Relaxed structures: Fe3GeO4

Hydrostatic pressure was applied to Fe3GeO4. The atoms and the lattice relaxed at each pressure.

Fe3GeO4 (I-42m), spin-polarized, not the ground state, unstable to distortion according to a learned potential, relaxed in HSE06:
{"group": "I-42m", "cell": {"a": 4.625, "c": 9.68}, "sites": [["Fe", "2a", 0, 0, 0], ["Fe", "4d", 0, 0.5, 0.25], ["Ge", "2b", 0, 0, 0.5], ["O", "8i", 0.2243, 0.2243, 0.1421]]}

Fe3GeO4 (I-42m), at 1.5 GPa, spin-polarized, not the ground state, relaxed in r2SCAN:
{"group": "I-42m", "cell": {"a": 4.599, "c": 9.563}, "sites": [["Fe", "2a", 0, 0, 0], ["Fe", "4d", 0, 0.5, 0.25], ["Ge", "2b", 0, 0, 0.5], ["O", "8i", 0.222, 0.222, 0.1397]]}

Fe3GeO4 (I-42m), at 1.5 GPa, spin-polarized, not the ground state, relaxed in PBEsol:
{"group": "I-42m", "cell": {"a": 4.628, "c": 9.244}, "sites": [["Fe", "2a", 0, 0, 0], ["Fe", "4d", 0, 0.5, 0.25], ["Ge", "2b", 0, 0, 0.5], ["O", "8i", 0.2276, 0.2276, 0.1363]]}

Fe3GeO4 (I-42m), at 1.5 GPa, spin-polarized, not the ground state, relaxed in HSE06:
{"group": "I-42m", "cell": {"a": 4.607, "c": 9.647}, "sites": [["Fe", "2a", 0, 0, 0], ["Fe", "4d", 0, 0.5, 0.25], ["Ge", "2b", 0, 0, 0.5], ["O", "8i", 0.2244, 0.2244, 0.1418]]}

Fe3GeO4 (I-42m), at 3 GPa, spin-polarized, not the ground state, relaxed in r2SCAN:
{"group": "I-42m", "cell": {"a": 4.58, "c": 9.547}, "sites": [["Fe", "2a", 0, 0, 0], ["Fe", "4d", 0, 0.5, 0.25], ["Ge", "2b", 0, 0, 0.5], ["O", "8i", 0.2223, 0.2223, 0.1395]]}

Fe3GeO4 (I-42m), at 3 GPa, spin-polarized, not the ground state, relaxed in PBEsol:
{"group": "I-42m", "cell": {"a": 4.614, "c": 9.211}, "sites": [["Fe", "2a", 0, 0, 0], ["Fe", "4d", 0, 0.5, 0.25], ["Ge", "2b", 0, 0, 0.5], ["O", "8i", 0.2279, 0.2279, 0.1361]]}

Fe3GeO4 (I-42m), at 3 GPa, spin-polarized, not the ground state, relaxed in HSE06:
{"group": "I-42m", "cell": {"a": 4.589, "c": 9.617}, "sites": [["Fe", "2a", 0, 0, 0], ["Fe", "4d", 0, 0.5, 0.25], ["Ge", "2b", 0, 0, 0.5], ["O", "8i", 0.2246, 0.2246, 0.1415]]}

Fe3GeO4 (I-42m), at 6 GPa, spin-polarized, not the ground state, relaxed in r2SCAN:
{"group": "I-42m", "cell": {"a": 4.54, "c": 9.529}, "sites": [["Fe", "2a", 0, 0, 0], ["Fe", "4d", 0, 0.5, 0.25], ["Ge", "2b", 0, 0, 0.5], ["O", "8i", 0.223, 0.223, 0.139]]}

Fe3GeO4 (I-42m), at 6 GPa, spin-polarized, not the ground state, relaxed in PBEsol:
{"group": "I-42m", "cell": {"a": 4.586, "c": 9.148}, "sites": [["Fe", "2a", 0, 0, 0], ["Fe", "4d", 0, 0.5, 0.25], ["Ge", "2b", 0, 0, 0.5], ["O", "8i", 0.2287, 0.2287, 0.1358]]}

Fe3GeO4 (I-42m), at 6 GPa, spin-polarized, not the ground state, relaxed in HSE06:
{"group": "I-42m", "cell": {"a": 4.556, "c": 9.562}, "sites": [["Fe", "2a", 0, 0, 0], ["Fe", "4d", 0, 0.5, 0.25], ["Ge", "2b", 0, 0, 0.5], ["O", "8i", 0.2248, 0.2248, 0.1409]]}
